Relaxed point defects in ZnP2 (P21/c)

Each is one defect in a periodic cell, named by the atoms that it adds and removes. Nearby atoms may have rearranged, and its site needn't be the most stable one. Unless it was free, the lattice is the bulk crystal's, which may come from another functional.

B in place of one P atom (BP31Zn16, charge -2), relaxed in r2SCAN:
48
Lattice="7.1996 0 7.3599 1.611 7.2639 -7.3591 -1.611 7.2639 7.3591" pbc="T T T"
P 1.665 5.507 -4.454
Zn 1.745 9.138 -4.446
P 3.062 7.164 -4.215
Zn 3.902 6.579 -2.02
P 5.841 7.836 -1.585
Zn 0.897 1.815 -0.789
P 0.834 5.401 -0.782
Zn 0.944 9.172 -0.78
P 0.869 12.642 -0.774
P 2.371 11.029 -0.679
P 2.238 3.752 -0.528
P 2.149 7.131 -0.445
P 6.657 7.414 0.434
Zn 3.072 11.559 1.539
P 2.948 6.744 1.583
Zn 3.028 4.298 1.713
Zn 4.914 7.966 2.017
P 5.047 3.109 2.079
P 5.056 10.376 2.072
P 0.081 5.476 2.917
Zn 0.096 9.036 2.913
P 1.477 7.142 3.176
P 1.37 11.047 3.228
P 1.426 3.791 3.426
P 5.797 3.489 4.123
P 5.841 10.752 4.11
P 5.745 7.387 4.218
Zn 7.099 5.464 4.438
P 7.161 9.034 4.451
B 2.037 4.096 5.254
Zn 2.401 6.188 5.347
P 2.15 11.431 5.273
Zn 3.845 3.122 5.661
Zn 4.107 10.185 5.713
P 4.209 7.754 5.764
P 0.581 7.115 6.89
P 5.049 7.406 7.788
P 4.944 3.516 7.856
P 4.967 10.776 7.892
P 6.363 1.879 8.137
P 6.378 9.126 8.123
Zn 6.33 12.698 8.122
Zn 6.316 5.417 8.166
P 1.336 6.744 8.93
Zn 3.3 7.962 9.38
P 4.124 7.381 11.581
Zn 5.532 5.485 11.821
P 5.521 9.044 11.803

B in place of one P atom (BP31Zn16), loosely relaxed in r2SCAN:
48
Lattice="7.1996 0 7.3599 1.611 7.2639 -7.3591 -1.611 7.2639 7.3591" pbc="T T T"
P 1.653 5.505 -4.478
Zn 1.708 9.062 -4.432
P 3.076 7.146 -4.235
Zn 3.892 6.565 -2.02
P 5.849 7.785 -1.585
Zn 0.888 1.834 -0.779
P 0.855 5.438 -0.759
B 2.168 11.078 -0.81
Zn 1.062 9.322 -0.73
P 1.018 12.547 -0.692
P 2.222 3.762 -0.549
P 2.165 7.169 -0.433
P 6.654 7.391 0.438
Zn 2.987 11.544 1.498
P 2.954 6.738 1.591
Zn 3.094 4.319 1.663
Zn 4.917 7.952 2.024
P 5.023 10.354 2.031
P 5.058 3.092 2.079
Zn 0.057 9.03 2.888
P 0.077 5.462 2.965
P 1.46 7.151 3.166
P 1.315 11.028 3.202
P 1.372 3.766 3.319
P 5.829 3.481 4.12
P 5.805 10.731 4.107
P 5.765 7.39 4.218
Zn 7.099 5.468 4.452
P 7.157 9.05 4.481
P 2.135 11.428 5.244
Zn 2.338 6.519 5.344
P 2.098 4.162 5.43
Zn 4.07 2.943 5.709
Zn 4.077 10.184 5.714
P 4.252 7.776 5.772
P 0.574 7.152 6.886
P 5.058 7.408 7.799
P 4.968 3.498 7.887
P 4.966 10.763 7.883
P 6.363 1.847 8.145
P 6.387 9.122 8.096
Zn 6.325 12.691 8.065
Zn 6.299 5.421 8.159
P 1.353 6.757 8.917
Zn 3.313 7.951 9.383
P 4.141 7.361 11.595
P 5.531 9.028 11.817
Zn 5.48 5.426 11.858

B in place of one P atom (BP31Zn16, charge -1, atomic moments summing to 0.6 μB), loosely relaxed in r2SCAN:
48
Lattice="7.1996 0 7.3599 1.611 7.2639 -7.3591 -1.611 7.2639 7.3591" pbc="T T T"
P 1.674 5.49 -4.586
Zn 1.703 9.052 -4.462
P 3.069 7.136 -4.258
Zn 3.894 6.564 -2.051
P 5.849 7.803 -1.601
Zn 0.933 1.786 -0.784
P 0.846 5.405 -0.796
Zn 0.931 9.155 -0.788
B 1.033 12.686 -0.751
P 2.15 11.133 -0.563
P 2.243 3.745 -0.538
P 2.162 7.136 -0.453
P 6.666 7.391 0.417
P 2.944 6.744 1.58
Zn 3.104 11.589 1.591
Zn 3.09 4.323 1.654
Zn 4.919 7.966 2.01
P 5.067 3.104 2.064
P 5.065 10.373 2.079
Zn 0.086 9.057 2.895
P 0.014 5.5 2.994
P 1.446 7.149 3.156
P 1.374 11.043 3.206
P 1.353 3.787 3.266
P 5.853 3.482 4.099
P 5.855 10.753 4.122
P 5.757 7.368 4.196
Zn 7.151 5.466 4.382
P 7.154 9.022 4.449
P 2.151 4.164 5.294
P 2.138 11.425 5.253
Zn 2.283 6.564 5.353
Zn 4.107 2.954 5.698
Zn 4.11 10.198 5.702
P 4.256 7.774 5.766
P 0.474 7.019 6.88
P 5.056 7.409 7.795
Zn 6.477 12.701 7.813
P 4.97 3.516 7.882
P 4.98 10.797 7.867
P 6.371 1.861 8.117
P 6.371 9.139 8.112
Zn 6.324 5.432 8.173
P 1.365 6.749 8.906
Zn 3.31 7.96 9.381
P 4.147 7.355 11.581
P 5.545 9.019 11.81
Zn 5.524 5.463 12.144
